Relaxed structures from a DFT study of Ti substituting for Al at the metastable form of the coincidence interface of RuAl(110) with O-terminated α-quartz SiO2(0001)

They can include metastable forms and reference structures, such as a clean host or a free molecule. Learned potentials proposed many of the starting structures, and made any amorphous part.

A periodic cell (Al65O72Ru66Si30Ti), relaxed in r2SCAN with the first 38 atoms held:
234
Lattice="0 8.4365 0 -14.9137 0 0 -0.3775 -0.368 24.6038" pbc="T T T"
Si -12.149 1.539 21.187
Si -7.109 1.477 21.15
Si -4.589 5.694 21.161
Si -9.642 5.775 21.164
Si -2.191 1.655 21.312
Si -14.53 5.957 21.252
O -5.841 2.028 22.003
O -3.254 6.054 22.018
O -13.243 0.809 22.143
O -10.845 1.827 22.109
O -10.687 4.999 22.146
O -5.65 5.104 22.238
O -13.221 6.101 22.187
O -8.434 6.204 22.179
O -8.008 0.705 22.294
O -0.905 1.721 22.322
O -3.345 1.263 22.426
O -0.666 5.483 22.448
Al -5.066 1.272 23.49
Al -14.29 1.354 23.508
Al -2.251 5.518 23.451
Ru -9.938 3.483 23.61
Ru -6.444 3.463 23.625
Al -11.145 5.762 23.739
Ru -9.379 7.643 23.668
Ru -12.75 7.711 23.694
Ru -3.587 7.673 23.72
Al -10.987 1.09 23.755
Al -8.199 1.656 23.828
Ru -0.695 3.489 23.822
Al -8.128 5.328 23.751
Al -14.022 5.457 23.793
Ru -6.732 7.784 23.785
Al -2.129 1.328 23.922
Ru -3.637 3.45 23.909
Al -5.231 5.747 23.873
Ru -0.716 7.587 23.914
Ru -12.616 3.34 23.998
Ru -6.24 1.718 1.112
Ru -12.247 1.819 1.06
Ru -3.239 5.91 1.119
Ru -9.244 5.961 1.142
Ru -9.26 1.731 1.188
Ru -0.244 1.706 1.208
Ru -3.334 1.762 1.194
Al -7.763 3.845 1.171
Ru -12.217 5.929 1.183
Ru -6.298 5.967 1.185
Ru -0.341 6.009 1.151
Al -10.741 8.054 1.162
Al -4.751 8.057 1.204
Al -1.74 3.82 1.3
Al -13.814 3.896 1.334
Al -10.636 3.877 1.318
Al -4.843 3.867 1.259
Al -13.654 8.064 1.266
Al -7.779 8.07 1.262
Al -1.856 8.107 1.283
Al -13.687 1.733 3.329
Al -10.765 1.745 3.307
Al -7.732 1.72 3.298
Al -4.806 1.746 3.317
Al -1.794 1.729 3.309
Ru -9.22 3.83 3.348
Ru -3.284 3.837 3.327
Ru -12.227 3.853 3.35
Ru -6.295 3.857 3.313
Al -10.72 5.949 3.307
Al -4.746 5.947 3.272
Al -13.735 5.96 3.314
Al -7.793 5.975 3.3
Al -1.794 5.958 3.312
Ru -12.213 8.058 3.31
Ru -9.27 8.078 3.307
Ru -6.251 8.057 3.314
Ru -3.297 8.068 3.321
Ru -0.295 8.066 3.326
Ru -0.307 3.839 3.383
Ru -9.254 1.747 5.439
Ru -6.257 1.749 5.448
Ru -3.293 1.737 5.426
Ru -0.294 1.735 5.426
Al -4.764 3.849 5.401
Ru -9.255 5.936 5.44
Ru -0.314 5.946 5.434
Ru -12.228 5.951 5.433
Ru -6.261 5.951 5.378
Ru -3.265 5.955 5.413
Al -13.734 8.053 5.427
Al -10.748 8.059 5.418
Al -7.765 8.067 5.394
Al -4.752 8.066 5.416
Al -1.793 8.068 5.429
Ru -12.234 1.721 5.457
Al -13.698 3.842 5.478
Al -10.764 3.837 5.459
Al -7.747 3.842 5.46
Al -1.807 3.838 5.471
Al -4.759 5.968 7.426
Al -7.738 1.726 7.521
Al -1.804 1.743 7.488
Ru -3.324 3.842 7.549
Al -13.752 5.94 7.496
Al -10.745 5.929 7.535
Al -7.709 5.962 7.468
Ru -9.297 8.045 7.52
Ru -6.222 8.077 7.481
Ru -3.258 8.065 7.547
Al -13.753 1.727 7.556
Al -10.759 1.736 7.55
Al -4.748 1.733 7.6
Ru -12.228 3.839 7.644
Ru -9.217 3.835 7.6
Ru -6.237 3.838 7.571
Ru -0.29 3.833 7.56
Al -1.8 5.946 7.595
Ru -12.25 8.043 7.565
Ru -0.329 8.049 7.551
Al -7.755 8.042 9.353
Al -1.809 3.959 9.499
Ru -6.12 6.002 9.632
Al -13.773 8.066 9.553
Al -4.715 8.157 9.606
Ru -9.263 1.691 9.671
Al -13.809 3.764 9.715
Al -10.585 3.796 9.702
Al -4.81 3.775 9.71
Ru -7.708 3.952 9.656
Ru -12.295 5.896 9.739
Ru -3.436 5.948 9.696
Ru -9.19 5.957 9.733
Ti -10.861 8.037 9.675
Al -1.813 7.953 9.669
Ru -12.274 1.714 9.781
Ru -6.296 1.716 9.783
Ru -0.431 1.715 9.785
Ru -3.147 1.762 9.796
Ru -0.21 5.937 9.816
Ru -6.863 8.26 11.533
Ru -10.678 5.81 11.611
Ru -9.168 8.03 11.592
Al -7.833 2.473 11.679
Ru -12.072 3.737 11.685
Al -1.882 5.725 11.693
Al -13.852 1.272 11.847
Al -4.646 1.613 11.804
Ru -10.767 1.748 11.799
Al -1.28 2.705 11.846
Al -7.057 5.633 11.888
Al -13.475 6.38 12.085
O -2.159 4.09 12.692
O -4.956 0.147 12.779
O -7.324 4.139 12.806
O -14.363 8.113 12.77
O -4.444 2.807 13.047
O -13.507 4.743 12.954
O -10.283 0.28 13.126
O -9.001 2.446 13.073
O -14.772 2.461 13.084
O -11.994 6.746 13.103
O -1.72 6.764 13.067
O -6.682 6.736 13.256
Si -3.376 3.704 13.79
Si -0.729 7.762 13.8
Si -13.966 3.594 14
Si -8.355 3.616 13.974
Si -5.82 7.912 13.976
Si -11.21 7.775 14.061
O -1.584 0.592 14.364
O -4.087 4.997 14.424
O -9.426 4.7 14.502
O -6.83 0.556 14.642
O -12.264 0.287 14.832
O -12.783 2.855 14.849
O -2.614 2.917 14.978
O -14.904 4.385 15.046
O -14.941 7.06 15.082
O -10.229 7.079 15.145
O -7.493 3.066 15.22
O -4.893 7.346 15.169
Si -2.019 1.562 15.596
Si -12.221 1.612 15.748
Si -9.576 5.739 15.75
Si -4.411 5.91 15.716
Si -7.023 1.637 15.818
Si -14.577 5.729 15.896
O -10.709 1.862 16.276
O -13.014 5.806 16.291
O -0.698 1.922 16.444
O -8.113 5.972 16.385
O -3.046 6.118 16.547
O -3.116 0.944 16.614
O -5.622 1.849 16.584
O -5.567 5.276 16.668
O -8.187 1.127 16.809
O -10.56 5.165 16.902
O -13.154 1.327 17.035
O -0.528 5.624 17.242
Si -9.646 1.414 17.431
Si -6.98 5.489 17.443
Si -4.441 1.242 17.497
Si -12.019 5.482 17.526
Si -14.637 1.478 17.642
Si -2.058 5.666 17.728
O -10.08 0.033 18.149
O -4.896 -0.147 18.172
O -7.414 4.11 18.18
O -2.46 4.199 18.244
O -15.17 0.09 18.272
O -12.555 4.183 18.319
O -9.56 2.614 18.511
O -6.861 6.638 18.574
O -11.984 6.732 18.551
O -4.164 2.297 18.694
O -14.609 2.597 18.807
O -2.11 6.731 18.942
Si -8.496 3.568 19.268
Si -5.915 7.724 19.291
Si -11.037 7.825 19.28
Si -3.408 3.542 19.363
Si -13.563 3.642 19.459
Si -1.123 7.887 19.473
O -6.788 0.484 19.919
O -11.913 0.581 19.909
O -4.423 4.645 19.937
O -9.246 4.829 19.922
O -14.42 4.849 20.1
O -2.064 0.555 20.163
O -7.819 2.753 20.473
O -10.221 7.125 20.479
O -5.097 7.073 20.506
O -12.731 2.944 20.641
O -2.5 3.066 20.621
O -15.025 7.332 20.597

A periodic cell (Al65O72Ru66Si30Ti), relaxed in r2SCAN with the first 38 atoms held:
234
Lattice="0 8.4365 0 -14.9137 0 0 -0.3775 -0.368 24.6038" pbc="T T T"
Si -12.149 1.539 21.187
Si -7.109 1.477 21.15
Si -4.589 5.694 21.161
Si -9.642 5.775 21.164
Si -2.191 1.655 21.312
Si -14.53 5.957 21.252
O -5.841 2.028 22.003
O -3.254 6.054 22.018
O -13.243 0.809 22.143
O -10.845 1.827 22.109
O -10.687 4.999 22.146
O -5.65 5.104 22.238
O -13.221 6.101 22.187
O -8.434 6.204 22.179
O -8.008 0.705 22.294
O -0.905 1.721 22.322
O -3.345 1.263 22.426
O -0.666 5.483 22.448
Al -5.066 1.272 23.49
Al -14.29 1.354 23.508
Al -2.251 5.518 23.451
Ru -9.938 3.483 23.61
Ru -6.444 3.463 23.625
Al -11.145 5.762 23.739
Ru -9.379 7.643 23.668
Ru -12.75 7.711 23.694
Ru -3.587 7.673 23.72
Al -10.987 1.09 23.755
Al -8.199 1.656 23.828
Ru -0.695 3.489 23.822
Al -8.128 5.328 23.751
Al -14.022 5.457 23.793
Ru -6.732 7.784 23.785
Al -2.129 1.328 23.922
Ru -3.637 3.45 23.909
Al -5.231 5.747 23.873
Ru -0.716 7.587 23.914
Ru -12.616 3.34 23.998
Ru -6.239 1.719 1.111
Ru -12.246 1.82 1.059
Ru -3.239 5.913 1.117
Ru -9.243 5.961 1.141
Ru -0.341 6.011 1.149
Ru -9.259 1.732 1.188
Ru -0.244 1.706 1.207
Ru -3.335 1.762 1.194
Al -7.761 3.845 1.17
Ru -12.216 5.93 1.182
Ru -6.298 5.968 1.185
Al -10.739 8.054 1.159
Al -4.753 8.058 1.205
Al -1.742 3.821 1.298
Al -13.815 3.897 1.33
Al -10.635 3.878 1.317
Al -4.841 3.868 1.257
Al -13.655 8.065 1.266
Al -7.779 8.07 1.264
Al -1.854 8.108 1.285
Al -13.688 1.734 3.327
Al -10.764 1.748 3.306
Al -7.731 1.719 3.297
Al -4.808 1.748 3.318
Al -1.793 1.729 3.308
Ru -9.216 3.829 3.344
Ru -3.282 3.838 3.327
Ru -12.229 3.852 3.342
Ru -6.292 3.859 3.31
Al -10.716 5.946 3.304
Al -4.743 5.949 3.266
Al -13.735 5.961 3.309
Al -7.794 5.976 3.299
Al -1.795 5.961 3.307
Ru -12.21 8.058 3.309
Ru -9.273 8.079 3.31
Ru -6.252 8.058 3.316
Ru -3.297 8.07 3.32
Ru -0.291 8.067 3.33
Ru -0.31 3.84 3.376
Ru -3.292 1.739 5.425
Ru -0.294 1.732 5.427
Ru -9.255 1.75 5.442
Al -10.76 3.839 5.44
Al -7.738 3.847 5.448
Al -4.763 3.849 5.402
Ru -12.228 5.947 5.419
Ru -9.254 5.937 5.441
Ru -0.317 5.949 5.424
Ru -6.256 5.955 5.37
Ru -3.265 5.956 5.409
Al -13.72 8.054 5.443
Al -10.753 8.06 5.426
Al -7.77 8.069 5.402
Al -4.751 8.071 5.416
Al -1.795 8.069 5.427
Ru -12.233 1.728 5.452
Ru -6.26 1.752 5.451
Al -13.712 3.842 5.455
Al -1.804 3.838 5.472
Al -4.759 5.97 7.419
Al -7.738 1.729 7.529
Al -1.805 1.748 7.486
Al -10.751 5.945 7.529
Al -13.757 5.95 7.475
Al -7.687 5.969 7.454
Ru -9.287 8.05 7.523
Ru -6.215 8.083 7.48
Ru -3.256 8.066 7.548
Ru -0.339 8.05 7.546
Al -13.745 1.716 7.559
Al -10.771 1.73 7.551
Al -4.745 1.739 7.601
Ru -12.226 3.846 7.612
Ru -9.216 3.84 7.586
Ru -6.235 3.84 7.574
Ru -3.323 3.847 7.551
Ru -0.281 3.832 7.56
Al -1.796 5.944 7.588
Ru -12.246 8.036 7.572
Al -7.744 8.076 9.352
Al -1.804 3.966 9.499
Al -13.794 8.093 9.543
Ru -7.724 3.968 9.642
Ru -6.093 6.017 9.642
Al -4.707 8.176 9.607
Ru -9.29 1.723 9.688
Al -13.771 3.744 9.697
Ti -10.678 3.846 9.696
Al -4.808 3.771 9.716
Ru -12.358 5.93 9.726
Ru -9.131 5.972 9.677
Ru -3.437 5.954 9.687
Al -10.847 8.049 9.669
Al -1.806 7.95 9.671
Ru -12.265 1.689 9.795
Ru -6.296 1.715 9.796
Ru -0.437 1.726 9.781
Ru -3.14 1.769 9.802
Ru -0.194 5.929 9.819
Ru -10.737 5.97 11.506
Ru -6.839 8.194 11.535
Ru -9.148 7.999 11.586
Al -7.836 2.509 11.676
Ru -12.08 3.643 11.695
Al -1.891 5.729 11.692
Al -4.66 1.625 11.804
Ru -10.73 1.719 11.813
Al -1.306 2.704 11.848
Al -13.873 1.291 11.856
Al -7.074 5.618 11.885
Al -13.477 6.375 12.125
O -2.173 4.095 12.692
O -4.98 0.159 12.781
O -7.335 4.131 12.811
O -14.369 8.12 12.775
O -13.51 4.74 12.959
O -10.26 0.25 13.143
O -8.97 2.409 13.097
O -14.804 2.464 13.093
O -4.451 2.808 13.058
O -12.009 6.744 13.141
O -1.722 6.766 13.067
O -6.655 6.706 13.259
Si -3.381 3.706 13.796
Si -0.733 7.763 13.805
Si -13.977 3.593 14
Si -8.35 3.598 13.992
Si -5.822 7.901 13.984
Si -11.204 7.768 14.082
O -1.593 0.588 14.371
O -4.088 4.999 14.433
O -9.425 4.672 14.526
O -6.843 0.537 14.648
O -12.252 0.292 14.845
O -12.797 2.852 14.854
O -2.616 2.916 14.981
O -14.911 4.386 15.05
O -14.943 7.059 15.084
O -7.472 3.06 15.231
O -10.228 7.062 15.165
O -4.885 7.351 15.174
Si -2.018 1.563 15.601
Si -4.407 5.914 15.724
Si -12.223 1.619 15.755
Si -7.023 1.623 15.823
Si -9.577 5.72 15.763
Si -14.577 5.728 15.899
O -10.711 1.875 16.284
O -13.013 5.804 16.294
O -0.695 1.923 16.445
O -8.112 5.961 16.394
O -3.11 0.944 16.623
O -5.62 1.828 16.586
O -3.041 6.121 16.552
O -5.563 5.28 16.676
O -8.191 1.123 16.813
O -10.561 5.152 16.919
O -13.153 1.33 17.044
O -0.524 5.625 17.248
Si -9.649 1.416 17.435
Si -4.437 1.236 17.504
Si -12.022 5.477 17.532
Si -6.977 5.485 17.451
Si -14.638 1.477 17.645
Si -2.054 5.665 17.733
O -10.086 0.034 18.149
O -4.887 -0.153 18.182
O -7.405 4.106 18.19
O -2.459 4.197 18.244
O -15.173 0.088 18.271
O -12.563 4.179 18.322
O -9.556 2.612 18.518
O -6.861 6.638 18.579
O -11.987 6.728 18.556
O -4.168 2.297 18.697
O -14.615 2.592 18.814
O -2.108 6.727 18.949
Si -8.494 3.567 19.272
Si -5.915 7.724 19.296
Si -11.04 7.823 19.281
Si -3.409 3.542 19.363
Si -13.568 3.639 19.463
Si -1.122 7.886 19.475
O -6.788 0.487 19.917
O -11.916 0.58 19.91
O -4.423 4.648 19.935
O -9.245 4.83 19.922
O -14.425 4.847 20.102
O -2.064 0.555 20.164
O -7.821 2.755 20.482
O -10.221 7.125 20.48
O -5.101 7.074 20.514
O -12.732 2.944 20.644
O -2.502 3.066 20.623
O -15.023 7.333 20.599

A periodic cell (Al65O72Ru66Si30Ti), relaxed in r2SCAN with the first 38 atoms held:
234
Lattice="0 8.4365 0 -14.9137 0 0 -0.3775 -0.368 24.6038" pbc="T T T"
Si -12.149 1.539 21.187
Si -7.109 1.477 21.15
Si -4.589 5.694 21.161
Si -9.642 5.775 21.164
Si -2.191 1.655 21.312
Si -14.53 5.957 21.252
O -5.841 2.028 22.003
O -3.254 6.054 22.018
O -13.243 0.809 22.143
O -10.845 1.827 22.109
O -10.687 4.999 22.146
O -5.65 5.104 22.238
O -13.221 6.101 22.187
O -8.434 6.204 22.179
O -8.008 0.705 22.294
O -0.905 1.721 22.322
O -3.345 1.263 22.426
O -0.666 5.483 22.448
Al -5.066 1.272 23.49
Al -14.29 1.354 23.508
Al -2.251 5.518 23.451
Ru -9.938 3.483 23.61
Ru -6.444 3.463 23.625
Al -11.145 5.762 23.739
Ru -9.379 7.643 23.668
Ru -12.75 7.711 23.694
Ru -3.587 7.673 23.72
Al -10.987 1.09 23.755
Al -8.199 1.656 23.828
Ru -0.695 3.489 23.822
Al -8.128 5.328 23.751
Al -14.022 5.457 23.793
Ru -6.732 7.784 23.785
Al -2.129 1.328 23.922
Ru -3.637 3.45 23.909
Al -5.231 5.747 23.873
Ru -0.716 7.587 23.914
Ru -12.616 3.34 23.998
Ru -6.239 1.72 1.112
Ru -12.245 1.819 1.06
Ru -3.238 5.912 1.118
Ru -9.242 5.962 1.142
Ru -9.259 1.732 1.189
Ru -0.244 1.708 1.208
Ru -3.333 1.763 1.194
Al -7.761 3.846 1.17
Ru -12.216 5.93 1.183
Ru -6.297 5.969 1.185
Ru -0.34 6.01 1.151
Al -10.74 8.055 1.158
Al -4.75 8.059 1.203
Al -1.74 3.822 1.301
Al -13.814 3.897 1.331
Al -10.634 3.879 1.319
Al -4.842 3.869 1.26
Al -13.656 8.066 1.264
Al -7.777 8.071 1.263
Al -1.851 8.108 1.282
Al -13.686 1.736 3.326
Al -10.764 1.749 3.306
Al -7.73 1.72 3.3
Al -4.804 1.749 3.319
Al -1.792 1.732 3.309
Ru -9.215 3.831 3.349
Ru -3.281 3.84 3.329
Ru -12.229 3.855 3.345
Ru -6.294 3.859 3.314
Al -10.718 5.948 3.304
Al -4.743 5.95 3.271
Al -13.734 5.963 3.31
Al -7.79 5.978 3.303
Al -1.791 5.961 3.31
Ru -12.213 8.06 3.305
Ru -9.273 8.08 3.305
Ru -6.248 8.06 3.312
Ru -3.29 8.07 3.315
Ru -0.289 8.069 3.331
Ru -0.304 3.841 3.382
Ru -12.234 1.727 5.449
Ru -9.253 1.749 5.442
Ru -3.287 1.741 5.426
Ru -0.29 1.737 5.426
Al -10.767 3.841 5.448
Al -4.763 3.851 5.405
Ru -9.256 5.942 5.439
Ru -12.23 5.953 5.42
Ru -6.255 5.958 5.383
Ru -3.259 5.958 5.412
Ru -0.311 5.95 5.43
Al -13.72 8.056 5.443
Al -10.756 8.063 5.413
Al -7.769 8.07 5.382
Al -4.735 8.07 5.401
Al -1.791 8.072 5.43
Ru -6.254 1.748 5.455
Al -13.697 3.845 5.474
Al -7.741 3.847 5.462
Al -1.802 3.841 5.471
Al -4.741 5.966 7.424
Al -10.775 1.741 7.548
Al -1.798 1.749 7.49
Al -7.739 1.761 7.519
Al -10.76 5.938 7.528
Al -7.71 5.942 7.455
Al -13.744 5.953 7.492
Ru -9.279 8.05 7.512
Ru -6.213 8.086 7.467
Ru -0.327 8.056 7.548
Al -13.742 1.728 7.559
Al -4.733 1.748 7.601
Ru -12.228 3.845 7.632
Ru -9.236 3.839 7.593
Ru -6.227 3.846 7.588
Ru -3.314 3.847 7.552
Ru -0.283 3.841 7.556
Al -1.792 5.954 7.595
Ru -12.234 8.049 7.568
Ru -3.258 8.072 7.553
Ti -7.719 8.047 9.356
Al -1.797 3.967 9.5
Al -13.755 8.074 9.543
Ru -7.74 3.953 9.645
Ru -6.112 5.989 9.612
Al -4.712 8.162 9.622
Ru -9.293 1.695 9.675
Al -13.785 3.764 9.707
Al -10.613 3.806 9.699
Al -4.777 3.787 9.72
Ru -12.3 5.9 9.732
Ru -9.201 5.957 9.713
Ru -3.422 5.964 9.696
Al -10.854 8.041 9.677
Al -1.793 7.96 9.673
Ru -12.275 1.713 9.804
Ru -6.282 1.742 9.783
Ru -0.426 1.726 9.778
Ru -3.141 1.764 9.806
Ru -0.195 5.941 9.821
Ru -6.871 -0.169 11.586
Ru -10.713 5.842 11.589
Ru -9.185 8.023 11.62
Al -7.836 2.462 11.666
Ru -12.052 3.746 11.713
Al -1.876 5.73 11.698
Al -13.884 1.269 11.846
Al -4.647 1.628 11.81
Ru -10.783 1.754 11.806
Al -1.309 2.696 11.841
Al -7.067 5.632 11.864
Al -13.503 6.37 12.089
O -2.164 4.092 12.693
O -4.946 0.163 12.794
O -7.341 4.147 12.787
O -14.383 8.12 12.774
O -13.519 4.734 12.957
O -10.33 0.298 13.134
O -8.984 2.427 13.075
O -14.792 2.458 13.081
O -4.454 2.821 13.054
O -12.03 6.75 13.113
O -1.733 6.764 13.078
O -6.658 6.727 13.238
Si -3.378 3.71 13.794
Si -0.741 7.763 13.809
Si -13.984 3.586 14
Si -8.351 3.61 13.967
Si -5.808 7.906 13.981
Si -11.237 7.771 14.07
O -1.594 0.592 14.375
O -4.081 5.005 14.432
O -9.425 4.684 14.507
O -6.833 0.541 14.642
O -12.284 0.272 14.861
O -12.804 2.842 14.85
O -2.62 2.918 14.982
O -14.917 4.383 15.048
O -14.949 7.058 15.086
O -10.234 7.068 15.131
O -7.471 3.065 15.204
O -4.891 7.346 15.179
Si -2.025 1.566 15.604
Si -9.58 5.732 15.744
Si -4.41 5.91 15.727
Si -12.236 1.609 15.758
Si -7.026 1.633 15.81
Si -14.583 5.725 15.897
O -10.723 1.866 16.279
O -13.019 5.8 16.29
O -8.118 5.972 16.383
O -0.705 1.928 16.452
O -3.121 0.946 16.621
O -5.63 1.837 16.587
O -3.049 6.121 16.561
O -5.571 5.275 16.67
O -8.2 1.133 16.794
O -10.565 5.162 16.899
O -13.162 1.333 17.051
O -0.529 5.621 17.247
Si -9.654 1.417 17.428
Si -6.986 5.489 17.442
Si -4.447 1.239 17.502
Si -12.023 5.48 17.525
Si -14.647 1.48 17.651
Si -2.057 5.661 17.737
O -10.082 0.034 18.147
O -4.894 -0.151 18.178
O -7.418 4.109 18.178
O -2.461 4.192 18.244
O -15.181 0.09 18.274
O -12.559 4.182 18.32
O -9.562 2.613 18.511
O -11.985 6.731 18.547
O -6.866 6.638 18.573
O -4.174 2.298 18.697
O -14.619 2.597 18.818
O -2.109 6.721 18.955
Si -8.498 3.566 19.267
Si -5.919 7.722 19.293
Si -11.038 7.824 19.278
Si -3.412 3.54 19.363
Si -13.566 3.641 19.461
Si -1.126 7.884 19.478
O -6.79 0.484 19.919
O -11.914 0.58 19.91
O -4.423 4.647 19.936
O -9.247 4.828 19.922
O -14.421 4.85 20.1
O -2.069 0.552 20.167
O -7.82 2.753 20.473
O -10.222 7.123 20.477
O -5.103 7.072 20.509
O -12.73 2.944 20.641
O -2.502 3.065 20.621
O -15.023 7.334 20.6

A periodic cell (Al65O72Ru66Si30Ti), relaxed in r2SCAN with the first 38 atoms held:
234
Lattice="0 8.4365 0 -14.9137 0 0 -0.3775 -0.368 24.6038" pbc="T T T"
Si -12.149 1.539 21.187
Si -7.109 1.477 21.15
Si -4.589 5.694 21.161
Si -9.642 5.775 21.164
Si -2.191 1.655 21.312
Si -14.53 5.957 21.252
O -5.841 2.028 22.003
O -3.254 6.054 22.018
O -13.243 0.809 22.143
O -10.845 1.827 22.109
O -10.687 4.999 22.146
O -5.65 5.104 22.238
O -13.221 6.101 22.187
O -8.434 6.204 22.179
O -8.008 0.705 22.294
O -0.905 1.721 22.322
O -3.345 1.263 22.426
O -0.666 5.483 22.448
Al -5.066 1.272 23.49
Al -14.29 1.354 23.508
Al -2.251 5.518 23.451
Ru -9.938 3.483 23.61
Ru -6.444 3.463 23.625
Al -11.145 5.762 23.739
Ru -9.379 7.643 23.668
Ru -12.75 7.711 23.694
Ru -3.587 7.673 23.72
Al -10.987 1.09 23.755
Al -8.199 1.656 23.828
Ru -0.695 3.489 23.822
Al -8.128 5.328 23.751
Al -14.022 5.457 23.793
Ru -6.732 7.784 23.785
Al -2.129 1.328 23.922
Ru -3.637 3.45 23.909
Al -5.231 5.747 23.873
Ru -0.716 7.587 23.914
Ru -12.616 3.34 23.998
Ru -6.235 1.721 1.113
Ru -12.246 1.822 1.059
Ru -3.238 5.915 1.118
Ru -9.24 5.963 1.142
Ru -0.339 6.015 1.15
Ru -9.257 1.733 1.188
Ru -0.243 1.707 1.208
Ru -3.333 1.764 1.196
Al -7.758 3.846 1.169
Ru -12.214 5.931 1.182
Ru -6.296 5.969 1.185
Al -10.737 8.055 1.158
Al -4.748 8.059 1.207
Al -1.739 3.824 1.3
Al -13.815 3.899 1.332
Al -10.631 3.88 1.316
Al -4.84 3.871 1.261
Al -13.653 8.067 1.267
Al -7.776 8.073 1.261
Al -1.853 8.11 1.289
Al -13.692 1.74 3.334
Al -7.727 1.722 3.296
Al -1.792 1.733 3.318
Al -10.756 1.752 3.302
Al -4.795 1.751 3.328
Ru -9.211 3.835 3.346
Ru -3.279 3.842 3.328
Ru -12.223 3.856 3.34
Ru -6.292 3.86 3.313
Al -13.73 5.965 3.309
Al -10.714 5.952 3.303
Al -7.785 5.98 3.3
Al -4.742 5.952 3.272
Al -1.792 5.966 3.306
Ru -12.204 8.066 3.305
Ru -9.265 8.081 3.308
Ru -6.25 8.064 3.315
Ru -3.293 8.073 3.326
Ru -0.288 8.072 3.334
Ru -0.305 3.845 3.38
Ru -12.221 1.732 5.439
Ru -0.298 1.739 5.447
Ru -9.245 1.756 5.436
Al -10.757 3.847 5.443
Al -4.762 3.856 5.401
Ru -9.246 5.943 5.435
Ru -12.222 5.957 5.417
Ru -6.253 5.961 5.381
Ru -3.255 5.97 5.414
Ru -0.315 5.962 5.428
Al -13.707 8.064 5.426
Al -10.74 8.066 5.421
Al -7.761 8.075 5.406
Al -4.753 8.077 5.409
Al -1.789 8.08 5.437
Ru -3.279 1.74 5.453
Ru -6.253 1.757 5.45
Al -13.688 3.849 5.461
Al -1.806 3.843 5.465
Al -7.735 3.852 5.459
Al -4.758 5.973 7.428
Al -13.712 1.744 7.532
Al -10.758 1.742 7.546
Al -7.726 1.735 7.528
Ru -3.318 3.86 7.543
Ru -0.277 3.858 7.532
Al -10.738 5.95 7.524
Al -13.732 5.955 7.484
Al -7.702 5.977 7.469
Ru -9.28 8.059 7.519
Ru -6.197 8.088 7.489
Al -4.755 1.756 7.604
Al -1.796 1.762 7.563
Ru -9.216 3.843 7.584
Ru -12.209 3.856 7.621
Ru -6.24 3.854 7.58
Al -1.792 5.956 7.596
Ru -12.237 8.051 7.559
Ru -3.248 8.08 7.581
Ru -0.318 8.062 7.563
Al -7.742 8.062 9.355
Al -1.784 3.936 9.478
Ru -6.121 6.028 9.641
Al -13.728 8.067 9.559
Ru -9.266 1.696 9.673
Ru -0.295 1.761 9.743
Al -13.743 3.804 9.674
Al -10.584 3.808 9.697
Al -4.851 3.806 9.73
Ru -7.739 3.958 9.653
Ru -12.288 5.914 9.727
Ru -3.424 5.943 9.688
Ru -9.184 5.977 9.714
Al -10.851 8.056 9.663
Ti -1.775 8.055 9.675
Al -4.705 8.155 9.656
Ru -12.259 1.728 9.799
Ru -6.291 1.715 9.805
Ru -3.222 1.818 9.829
Ru -0.207 5.941 9.814
Ru -6.856 -0.172 11.546
Ru -10.707 5.829 11.573
Ru -9.16 8.012 11.579
Al -7.841 2.481 11.686
Ru -12.061 3.73 11.699
Al -1.889 5.666 11.708
Ru -10.758 1.741 11.775
Al -1.485 2.562 11.764
Al -13.968 1.26 11.866
Al -4.61 1.616 11.861
Al -7.098 5.651 11.886
Al -13.512 6.354 12.089
O -2.21 4.047 12.671
O -4.971 0.139 12.798
O -7.36 4.147 12.789
O -14.4 8.095 12.79
O -13.543 4.707 12.933
O -10.312 0.264 13.09
O -14.853 2.426 13.074
O -8.979 2.41 13.102
O -4.513 2.804 13.125
O -12.028 6.729 13.1
O -1.741 6.737 13.064
O -6.693 6.731 13.265
Si -3.401 3.697 13.809
Si -0.763 7.735 13.818
Si -14.033 3.556 13.97
Si -8.356 3.607 13.982
Si -11.227 7.76 14.043
Si -5.836 7.904 13.995
O -1.627 0.559 14.38
O -4.076 5.011 14.441
O -9.435 4.678 14.516
O -6.844 0.554 14.652
O -12.269 0.272 14.826
O -12.837 2.824 14.818
O -2.622 2.91 14.987
O -14.937 4.372 15.031
O -14.971 7.038 15.097
O -10.231 7.067 15.116
O -7.467 3.081 15.219
O -4.909 7.347 15.19
Si -2.036 1.552 15.604
Si -12.246 1.606 15.73
Si -9.582 5.735 15.745
Si -4.416 5.914 15.734
Si -7.031 1.643 15.822
Si -14.594 5.7 15.895
O -10.737 1.876 16.267
O -13.029 5.783 16.286
O -0.709 1.91 16.443
O -8.12 5.974 16.383
O -3.129 0.943 16.63
O -5.639 1.84 16.605
O -3.054 6.129 16.569
O -5.573 5.272 16.678
O -8.214 1.145 16.796
O -10.568 5.176 16.903
O -13.166 1.317 17.026
O -0.535 5.594 17.248
Si -9.673 1.424 17.421
Si -6.991 5.485 17.444
Si -4.454 1.235 17.511
Si -12.031 5.48 17.523
Si -14.646 1.471 17.64
Si -2.063 5.655 17.738
O -10.1 0.038 18.134
O -4.901 -0.16 18.178
O -7.428 4.105 18.175
O -2.476 4.186 18.241
O -15.177 0.084 18.273
O -12.557 4.18 18.322
O -9.579 2.615 18.511
O -11.999 6.733 18.546
O -6.874 6.631 18.579
O -4.179 2.286 18.713
O -14.612 2.592 18.804
O -2.103 6.714 18.958
Si -8.507 3.562 19.265
Si -5.925 7.716 19.296
Si -11.045 7.823 19.272
Si -3.418 3.535 19.367
Si -13.567 3.639 19.458
Si -1.124 7.882 19.478
O -6.793 0.48 19.921
O -11.916 0.579 19.911
O -4.427 4.644 19.939
O -9.249 4.824 19.925
O -14.423 4.846 20.101
O -2.066 0.552 20.166
O -7.824 2.748 20.468
O -10.222 7.12 20.468
O -5.104 7.071 20.511
O -12.734 2.942 20.642
O -2.502 3.066 20.623
O -15.021 7.335 20.602
